Relaxed structures: P63/mmc Na3Sb(0001) on R-3c Al2O3(01-12)

2 cells of Na3Sb(0001) on 2 of Al2O3(01-12), with [11-20] along [01-1-1]; the film is strained by +3.5% and −3.5% in the plane and +0.3% along its normal. The learned potential PET-MAD placed the film on the substrate, for up to three pairs of terminations. DFT then relaxed up to 6 Å on each side of the interface, with the rest of the substrate held and the rest of the film rigid, and the same atoms of each slab alone.

The interface (40 Al, 30 Na, 60 O and 10 Sb atoms), relaxed in r2SCAN+rVV10:
140
Lattice="0 5.1145 0 -9.4981 0 0 0 0 53.76" pbc="T T F"
O -6.357 1.017 7.219
O -1.608 1.017 7.219
O -5.515 3.575 7.221
O -0.766 3.575 7.221
Al -4.884 0.123 7.628
Al -0.135 0.123 7.628
Al -6.988 2.68 7.628
Al -2.239 2.68 7.628
O -8.568 1.597 8.134
O -3.819 1.597 8.134
O -8.053 4.154 8.134
O -3.304 4.154 8.134
Al -7.141 0.474 8.909
Al -2.392 0.474 8.909
Al -9.48 3.032 8.91
Al -4.731 3.032 8.91
O -6.388 2.291 9.358
O -1.639 2.291 9.358
O -5.484 4.849 9.359
O -0.735 4.849 9.359
O -7.86 0.562 10.635
O -3.111 0.562 10.635
O -8.762 3.118 10.636
O -4.013 3.118 10.636
Al -7.122 2.348 11.021
Al -2.373 2.348 11.021
Al -4.75 4.905 11.022
Al -0.001 4.905 11.022
O -5.669 1.233 11.729
O -0.92 1.233 11.729
O -6.203 3.791 11.729
O -1.454 3.791 11.729
Al -7.124 0.119 12.437
Al -2.375 0.119 12.437
Al -4.749 2.676 12.437
Al 0 2.676 12.437
O -7.851 1.909 12.792
O -3.102 1.909 12.792
O -8.771 4.466 12.792
O -4.022 4.466 12.792
O -6.396 0.206 14.138
O -1.647 0.206 14.138
O -5.476 2.763 14.138
O -0.727 2.763 14.138
Al -7.124 1.996 14.493
Al -2.375 1.996 14.493
Al -4.749 4.553 14.493
Al 0 4.553 14.493
O -8.578 0.881 15.201
O -3.829 0.881 15.201
O -8.044 3.438 15.201
O -3.295 3.438 15.201
Al -4.749 2.323 15.909
Al 0 2.323 15.909
Al -7.124 4.881 15.909
Al -2.375 4.881 15.909
O -6.396 1.556 16.264
O -1.647 1.556 16.264
O -5.476 4.114 16.264
O -0.727 4.114 16.264
O -8.771 2.411 17.609
O -4.022 2.411 17.609
O -7.851 4.968 17.609
O -3.102 4.968 17.609
Al -7.124 1.643 17.965
Al -2.375 1.643 17.965
Al -4.749 4.201 17.965
Al 0 4.201 17.965
O -5.669 0.529 18.669
O -0.918 0.527 18.653
O -6.206 3.087 18.666
O -1.452 3.081 18.654
Al -2.382 4.516 19.349
Al -9.49 1.964 19.367
Al -4.752 1.973 19.382
Al -7.122 4.53 19.389
O -3.107 1.196 19.75
O -7.851 1.203 19.77
O -8.761 3.754 19.766
O -4.027 3.761 19.758
O -0.727 2.018 21.033
O -1.626 4.57 20.999
O -5.47 2.041 21.066
O -6.425 4.591 21.078
Al -2.378 1.266 21.449
Al -7.097 1.273 21.497
Al -9.459 3.844 21.483
Al -4.808 3.834 21.475
O -3.814 0.13 22.224
O -3.309 2.697 22.199
O -8.56 0.172 22.267
O -8.055 2.705 22.297
Al -2.296 4.155 22.661
Al -0.127 1.637 22.761
Al -4.764 1.658 22.862
Al -7.075 4.234 22.964
O -1.596 0.702 23.135
O -6.289 0.776 23.189
O -5.524 3.327 23.222
O -0.806 3.305 23.155
Na -6.832 1.942 24.953
Na -1.152 4.597 25.093
Na -4.891 4.42 25.226
Sb -3.379 1.886 26.12
Sb -7.903 4.48 26.172
Na -0.205 1.961 26.8
Na -6.247 1.882 27.799
Na -2.646 4.444 27.782
Na -8.206 4.444 29.268
Na -3.446 1.885 29.402
Sb -6.794 1.883 30.924
Na -0.415 1.883 30.924
Na -5.164 4.44 30.924
Sb -2.045 4.44 30.924
Na -3.566 1.882 32.498
Na -8.315 4.44 32.498
Na -6.747 1.881 34.077
Na -1.998 4.438 34.077
Sb -3.513 1.882 35.652
Na -0.397 1.882 35.65
Sb -8.262 4.44 35.652
Na -5.146 4.439 35.65
Na -6.745 1.882 37.227
Na -1.996 4.439 37.227
Na -3.563 1.882 38.805
Na -8.312 4.44 38.805
Sb -6.794 1.883 40.379
Na -0.415 1.883 40.378
Na -5.164 4.44 40.378
Sb -2.045 4.44 40.379
Na -3.566 1.882 41.953
Na -8.315 4.44 41.953
Na -6.74 1.878 43.467
Na -1.991 4.435 43.467
Na -0.354 1.881 44.984
Na -5.104 4.439 44.984
Sb -3.467 1.881 45.134
Sb -8.216 4.439 45.134
Na -6.747 1.883 46.545
Na -1.998 4.44 46.545

The strained slab of P63/mmc Na3Sb(0001) alone (30 Na and 10 Sb atoms), relaxed in r2SCAN+rVV10:
40
Lattice="0 5.1145 0 -9.4981 0 0 0 0 35.84" pbc="T T F"
Na -7.245 1.909 6.973
Na -1.734 4.464 7.167
Na -5.077 4.461 8.243
Sb -8.213 4.467 8.48
Sb -3.414 1.902 8.556
Na -0.344 1.905 9.076
Na -6.476 1.907 10.072
Na -2.249 4.454 10.17
Na -8.239 4.454 11.639
Na -3.527 1.901 11.714
Sb -6.785 1.901 13.246
Na -0.405 1.901 13.245
Na -5.154 4.458 13.245
Sb -2.036 4.458 13.246
Na -3.556 1.9 14.82
Na -8.305 4.457 14.82
Na -6.738 1.899 16.398
Na -1.988 4.456 16.398
Sb -3.503 1.9 17.973
Na -0.388 1.899 17.972
Sb -8.252 4.457 17.973
Na -5.137 4.456 17.972
Na -6.735 1.899 19.548
Na -1.986 4.457 19.548
Na -3.554 1.9 21.127
Na -8.303 4.457 21.127
Sb -6.785 1.901 22.7
Na -0.405 1.901 22.7
Na -5.154 4.458 22.7
Sb -2.036 4.458 22.7
Na -3.556 1.9 24.274
Na -8.305 4.457 24.274
Na -6.731 1.895 25.789
Na -1.982 4.453 25.789
Na -0.345 1.899 27.305
Na -5.094 4.456 27.305
Sb -3.457 1.899 27.455
Sb -8.207 4.456 27.455
Na -6.738 1.9 28.867
Na -1.989 4.458 28.867
